Relaxed structures from a DFT study of CH3C(CH2)NH adsorbed on Cu(111)

They can include metastable forms and reference structures, such as a clean host or a free molecule. Learned potentials proposed many of the starting structures, and made any amorphous part.

A slab (C3Cu64H6N), relaxed in rev-vdW-DF2 with the first 32 atoms held:
74
Lattice="10.2041 0 0 -5.102 8.837 0 0 0 25" pbc="T T F"
Cu 1.276 0.736 6
Cu 3.826 0.736 6
Cu 6.378 0.736 6
Cu 8.929 0.736 6
Cu 0 2.946 6
Cu 2.551 2.946 6
Cu 5.102 2.946 6
Cu 7.653 2.946 6
Cu -1.276 5.155 6
Cu 1.275 5.155 6
Cu 3.826 5.155 6
Cu 6.378 5.155 6
Cu -2.551 7.364 6
Cu 0 7.364 6
Cu 2.551 7.364 6
Cu 5.102 7.364 6
Cu 0 0 8.083
Cu 2.551 0 8.083
Cu 5.102 0 8.083
Cu 7.653 0 8.083
Cu -1.276 2.209 8.083
Cu 1.275 2.209 8.083
Cu 3.826 2.209 8.083
Cu 6.378 2.209 8.083
Cu -2.551 4.418 8.083
Cu 0 4.418 8.083
Cu 2.551 4.418 8.083
Cu 5.102 4.418 8.083
Cu -3.827 6.628 8.083
Cu -1.276 6.628 8.083
Cu 1.276 6.628 8.083
Cu 3.826 6.628 8.083
Cu -0.025 1.484 10.142
Cu 7.623 1.487 10.14
Cu -1.308 3.694 10.128
Cu 1.243 3.697 10.14
Cu 3.801 3.701 10.145
Cu 6.351 3.695 10.139
Cu -0.033 5.913 10.134
Cu 2.522 5.911 10.145
Cu 5.076 5.913 10.147
Cu 1.238 8.118 10.148
Cu 3.798 8.118 10.144
Cu 2.534 1.487 10.153
Cu 5.057 1.484 10.166
Cu -2.581 5.931 10.17
Cu -3.83 8.102 10.187
Cu -1.324 8.139 10.215
Cu 1.223 0.766 12.175
Cu 6.362 0.759 12.191
Cu 8.895 0.756 12.211
Cu -0.036 2.961 12.204
Cu 2.506 3.014 12.182
Cu 5.083 2.999 12.198
Cu 7.621 2.957 12.206
Cu -1.296 5.124 12.155
Cu 1.242 5.175 12.208
Cu 3.787 5.189 12.213
Cu 6.327 5.152 12.192
Cu -0.006 7.365 12.182
Cu 2.515 7.386 12.215
Cu 5.043 7.382 12.208
Cu 3.805 0.854 12.317
Cu -2.613 7.334 12.359
N -1.871 7.343 14.198
C 3.384 0.892 14.345
H 2.289 1.008 14.368
H -1.552 6.462 14.611
C -1.294 8.409 14.731
H 3.886 1.712 14.867
H 5.759 0.088 15.448
C -0.177 8.262 15.728
H 0.199 7.231 15.779
H -0.519 8.575 16.727

A slab (C3Cu64H6N), relaxed in rev-vdW-DF2 with the first 32 atoms held:
74
Lattice="10.2041 0 0 -5.102 8.837 0 0 0 25" pbc="T T F"
Cu 1.276 0.736 6
Cu 3.826 0.736 6
Cu 6.378 0.736 6
Cu 8.929 0.736 6
Cu 0 2.946 6
Cu 2.551 2.946 6
Cu 5.102 2.946 6
Cu 7.653 2.946 6
Cu -1.276 5.155 6
Cu 1.275 5.155 6
Cu 3.826 5.155 6
Cu 6.378 5.155 6
Cu -2.551 7.364 6
Cu 0 7.364 6
Cu 2.551 7.364 6
Cu 5.102 7.364 6
Cu 0 0 8.083
Cu 2.551 0 8.083
Cu 5.102 0 8.083
Cu 7.653 0 8.083
Cu -1.276 2.209 8.083
Cu 1.275 2.209 8.083
Cu 3.826 2.209 8.083
Cu 6.378 2.209 8.083
Cu -2.551 4.418 8.083
Cu 0 4.418 8.083
Cu 2.551 4.418 8.083
Cu 5.102 4.418 8.083
Cu -3.827 6.628 8.083
Cu -1.276 6.628 8.083
Cu 1.276 6.628 8.083
Cu 3.826 6.628 8.083
Cu -0.03 1.487 10.139
Cu 5.064 1.49 10.15
Cu 7.617 1.484 10.144
Cu -1.302 3.693 10.125
Cu 1.24 3.697 10.137
Cu 3.794 3.704 10.143
Cu 6.348 3.696 10.143
Cu -2.578 5.914 10.136
Cu 2.52 5.912 10.144
Cu 5.074 5.915 10.146
Cu -3.847 8.122 10.15
Cu 3.795 8.118 10.144
Cu 2.541 1.484 10.168
Cu -0.034 5.932 10.167
Cu -1.291 8.141 10.214
Cu 1.216 8.101 10.189
Cu 1.225 0.762 12.19
Cu 6.358 0.772 12.176
Cu 8.892 0.756 12.211
Cu -0.039 2.958 12.205
Cu 2.494 3.001 12.197
Cu 5.074 3.02 12.182
Cu 7.618 2.961 12.202
Cu -1.329 5.12 12.151
Cu 1.254 5.156 12.193
Cu 3.794 5.191 12.211
Cu 6.34 5.178 12.206
Cu -2.611 7.361 12.186
Cu 2.536 7.381 12.207
Cu 5.067 7.392 12.214
Cu 3.798 0.866 12.314
Cu -0.011 7.337 12.359
N -0.831 7.384 14.163
C 4.361 0.933 14.323
H 5.463 0.932 14.333
H -1.233 6.538 14.576
C -1.308 8.504 14.693
H 3.95 1.804 14.842
H 1.924 0.417 15.427
H -2.968 7.497 15.665
C -2.449 8.466 15.672
H -2.078 8.67 16.689

A slab (C3Cu64H6N), relaxed in rev-vdW-DF2 with the first 32 atoms held:
74
Lattice="10.2041 0 0 -5.102 8.837 0 0 0 25" pbc="T T F"
Cu 1.276 0.736 6
Cu 3.826 0.736 6
Cu 6.378 0.736 6
Cu 8.929 0.736 6
Cu 0 2.946 6
Cu 2.551 2.946 6
Cu 5.102 2.946 6
Cu 7.653 2.946 6
Cu -1.276 5.155 6
Cu 1.275 5.155 6
Cu 3.826 5.155 6
Cu 6.378 5.155 6
Cu -2.551 7.364 6
Cu 0 7.364 6
Cu 2.551 7.364 6
Cu 5.102 7.364 6
Cu 0 0 8.083
Cu 2.551 0 8.083
Cu 5.102 0 8.083
Cu 7.653 0 8.083
Cu -1.276 2.209 8.083
Cu 1.275 2.209 8.083
Cu 3.826 2.209 8.083
Cu 6.378 2.209 8.083
Cu -2.551 4.418 8.083
Cu 0 4.418 8.083
Cu 2.551 4.418 8.083
Cu 5.102 4.418 8.083
Cu -3.827 6.628 8.083
Cu -1.276 6.628 8.083
Cu 1.276 6.628 8.083
Cu 3.826 6.628 8.083
Cu -0.037 1.492 10.14
Cu 2.509 1.489 10.134
Cu 5.074 1.476 10.138
Cu 7.621 1.483 10.147
Cu -1.305 3.7 10.142
Cu 3.795 3.686 10.125
Cu 6.349 3.699 10.146
Cu -2.577 5.912 10.139
Cu 5.082 5.917 10.132
Cu -3.862 8.128 10.136
Cu 1.24 3.721 10.161
Cu -0.024 5.934 10.198
Cu 2.521 5.916 10.16
Cu -1.298 8.112 10.152
Cu 1.247 8.089 10.204
Cu 3.766 8.104 10.194
Cu 3.865 5.126 12.13
Cu 1.225 0.768 12.205
Cu 3.753 0.799 12.178
Cu 6.35 0.773 12.18
Cu 8.898 0.767 12.21
Cu -0.039 2.971 12.207
Cu 2.517 2.966 12.198
Cu 5.078 2.953 12.207
Cu 7.619 2.96 12.215
Cu -1.336 5.159 12.187
Cu 1.258 5.159 12.231
Cu 6.357 5.165 12.214
Cu -2.632 7.383 12.188
Cu 5.094 7.381 12.201
Cu 2.585 7.364 12.349
Cu -0.156 7.453 12.31
N 1.981 6.407 14.006
H 0.74 8.758 14.331
H 2.501 5.641 14.445
C 0.106 7.86 14.356
C 0.801 6.65 14.611
H -0.836 8.007 14.889
H 0.636 4.629 15.386
H -0.868 5.589 15.451
C 0.225 5.633 15.559
H 0.439 5.936 16.597

A slab (C3Cu64H6N), relaxed in rev-vdW-DF2 with the first 32 atoms held:
74
Lattice="10.2041 0 0 -5.102 8.837 0 0 0 25" pbc="T T F"
Cu 1.276 0.736 6
Cu 3.826 0.736 6
Cu 6.378 0.736 6
Cu 8.929 0.736 6
Cu 0 2.946 6
Cu 2.551 2.946 6
Cu 5.102 2.946 6
Cu 7.653 2.946 6
Cu -1.276 5.155 6
Cu 1.275 5.155 6
Cu 3.826 5.155 6
Cu 6.378 5.155 6
Cu -2.551 7.364 6
Cu 0 7.364 6
Cu 2.551 7.364 6
Cu 5.102 7.364 6
Cu 0 0 8.083
Cu 2.551 0 8.083
Cu 5.102 0 8.083
Cu 7.653 0 8.083
Cu -1.276 2.209 8.083
Cu 1.275 2.209 8.083
Cu 3.826 2.209 8.083
Cu 6.378 2.209 8.083
Cu -2.551 4.418 8.083
Cu 0 4.418 8.083
Cu 2.551 4.418 8.083
Cu 5.102 4.418 8.083
Cu -3.827 6.628 8.083
Cu -1.276 6.628 8.083
Cu 1.276 6.628 8.083
Cu 3.826 6.628 8.083
Cu -0.038 1.494 10.133
Cu 7.618 1.49 10.14
Cu -1.305 3.706 10.138
Cu -2.576 5.903 10.136
Cu -0.027 5.909 10.14
Cu 2.519 5.9 10.145
Cu 5.071 5.898 10.141
Cu -3.855 8.108 10.13
Cu 1.244 8.116 10.142
Cu 3.791 8.113 10.146
Cu 2.52 1.503 10.162
Cu 5.065 1.514 10.187
Cu 1.273 3.683 10.193
Cu 3.793 3.672 10.205
Cu 6.335 3.696 10.151
Cu -1.307 8.129 10.152
Cu 1.175 0.71 12.14
Cu 3.766 0.73 12.199
Cu 6.359 0.739 12.188
Cu 8.878 0.747 12.213
Cu -0.068 2.962 12.2
Cu 7.652 2.963 12.191
Cu -1.305 5.184 12.205
Cu 1.227 5.188 12.211
Cu 3.783 5.197 12.177
Cu 6.369 5.209 12.18
Cu -2.595 7.38 12.2
Cu -0.038 7.387 12.209
Cu 2.507 7.38 12.215
Cu 5.053 7.376 12.208
Cu 5.168 3.012 12.311
Cu 2.459 2.957 12.36
N 2.94 2.1 14.093
C 4.977 3.328 14.36
H 4.45 4.293 14.384
H 2.372 1.347 14.494
C 4.143 2.206 14.66
H 5.938 3.36 14.88
H 5.689 0.914 15.395
H 4.051 0.217 15.526
C 4.634 1.145 15.606
H 4.583 1.518 16.642
